Relaxed structures: Fe(110) on HfO2(111) (baddeleyite structure)

The metal film is strained to fit the substrate, and the learned potential PET-MAD placed it. DFT then relaxed the substrate's upper half and the film's two nearest planes, with the rest of the film rigid.

The substrate's slab alone (24 Hf and 48 O atoms), relaxed in r2SCAN+rVV10:
72
Lattice="-3.1012 6.7019 0 -11.432 -6.7019 0 0 0 25.9981" pbc="T T F"
O -8.126 -3.162 5.5
O -3.96 3.54 5.5
O -12.493 -3.838 5.762
O -10.419 -1.296 5.832
O -3.152 -1.296 5.832
O -8.328 2.864 5.762
O -13.886 -0.48 6.024
O -6.62 -0.48 6.024
Hf -8.47 -1.462 6.432
Hf -4.305 5.239 6.432
Hf -12.171 -1.871 6.505
Hf -4.905 -1.871 6.505
Hf -10.209 2.302 6.684
Hf -2.942 2.302 6.684
Hf -11.066 -5.134 6.77
Hf -6.9 1.568 6.77
O -8.803 0.674 7.08
O -1.537 0.674 7.08
O -9.015 -5.136 7.152
O -4.849 1.566 7.152
O -6.821 -2.614 7.614
O -2.656 4.088 7.614
O -11.138 -3.276 7.744
O -6.973 3.426 7.744
O -11.925 -0.916 8.302
O -4.659 -0.916 8.302
O -8.993 -1.581 8.471
O -4.828 5.121 8.471
O -11.001 -5.796 8.705
O -6.836 0.906 8.705
O -10.193 1.838 8.887
O -2.926 1.839 8.887
Hf -8.703 0.379 9.336
Hf -1.436 0.379 9.336
Hf -12.096 0.87 9.251
Hf -4.829 0.87 9.251
Hf -10.852 -2.291 9.484
Hf -6.686 4.411 9.484
Hf -7.456 -2.79 9.625
Hf -3.291 3.911 9.625
O -9.312 -3.764 9.939
O -5.147 2.938 9.939
O -12.709 -2.826 10.133
O -5.442 -2.826 10.133
O -10.56 -0.334 10.354
O -3.294 -0.334 10.354
O -7.629 -0.993 10.532
O -3.463 5.709 10.532
O -8.413 1.36 11.09
O -1.146 1.36 11.09
O -12.732 0.697 11.213
O -5.466 0.697 11.213
O -7.424 -3.472 11.7
O -10.731 -2.597 11.739
O -3.258 3.23 11.7
O -6.566 4.105 11.739
Hf -9.333 -4.225 12.145
Hf -12.633 -3.486 12.067
Hf -5.168 2.476 12.145
Hf -8.467 3.216 12.067
Hf -7.376 -0.042 12.323
Hf -0.109 -0.043 12.323
Hf -11.071 -0.458 12.393
Hf -3.804 -0.458 12.393
O -12.915 -1.44 12.807
O -5.648 -1.44 12.807
O -9.125 -0.623 13.001
O -1.858 -0.623 13.001
O -11.212 -4.779 13.073
O -7.047 1.923 13.073
O -11.415 1.24 13.326
O -4.149 1.24 13.326

The strained film alone (68 Fe atoms), relaxed in r2SCAN+rVV10:
68
Lattice="-3.1012 6.7019 0 -11.432 -6.7019 0 0 0 25.9981" pbc="T T F"
Fe -11.428 -6.54 15.245
Fe -9.593 -4.963 15.245
Fe -11.85 -3.78 15.245
Fe -7.758 -3.386 15.245
Fe -10.015 -2.203 15.245
Fe -5.923 -1.809 15.245
Fe -12.272 -1.021 15.245
Fe -8.18 -0.626 15.245
Fe -4.088 -0.232 15.245
Fe -10.438 0.556 15.245
Fe -6.346 0.951 15.245
Fe -2.253 1.345 15.245
Fe -8.603 2.133 15.245
Fe -4.51 2.527 15.245
Fe -6.768 3.71 15.245
Fe -2.676 4.104 15.245
Fe -4.933 5.287 15.245
Fe -11.65 -5.159 17.268
Fe -9.815 -3.583 17.268
Fe -5.723 -3.188 17.268
Fe -12.072 -2.4 17.268
Fe -7.98 -2.006 17.268
Fe -3.888 -1.611 17.268
Fe -10.237 -0.823 17.268
Fe -6.145 -0.429 17.268
Fe -2.053 -0.034 17.268
Fe -12.494 0.36 17.268
Fe -8.402 0.754 17.268
Fe -4.31 1.148 17.268
Fe -10.659 1.937 17.268
Fe -6.567 2.331 17.268
Fe -2.475 2.725 17.268
Fe -4.732 3.908 17.268
Fe -2.897 5.485 17.268
Fe -11.423 -6.54 19.309
Fe -9.588 -4.963 19.309
Fe -11.845 -3.78 19.309
Fe -7.753 -3.386 19.309
Fe -10.01 -2.203 19.309
Fe -5.918 -1.809 19.309
Fe -12.267 -1.021 19.309
Fe -8.175 -0.626 19.309
Fe -4.083 -0.232 19.309
Fe -10.432 0.556 19.309
Fe -6.34 0.951 19.309
Fe -2.248 1.345 19.309
Fe -8.597 2.133 19.309
Fe -4.505 2.528 19.309
Fe -6.762 3.71 19.309
Fe -2.67 4.105 19.309
Fe -4.927 5.287 19.309
Fe -11.634 -5.16 21.327
Fe -9.799 -3.583 21.327
Fe -5.707 -3.189 21.327
Fe -12.056 -2.4 21.327
Fe -7.964 -2.006 21.327
Fe -3.872 -1.612 21.327
Fe -10.221 -0.823 21.327
Fe -6.129 -0.429 21.327
Fe -2.037 -0.035 21.327
Fe -12.478 0.359 21.327
Fe -8.386 0.754 21.327
Fe -4.294 1.148 21.327
Fe -10.643 1.936 21.327
Fe -6.551 2.33 21.327
Fe -2.459 2.725 21.327
Fe -4.716 3.907 21.327
Fe -2.881 5.484 21.327
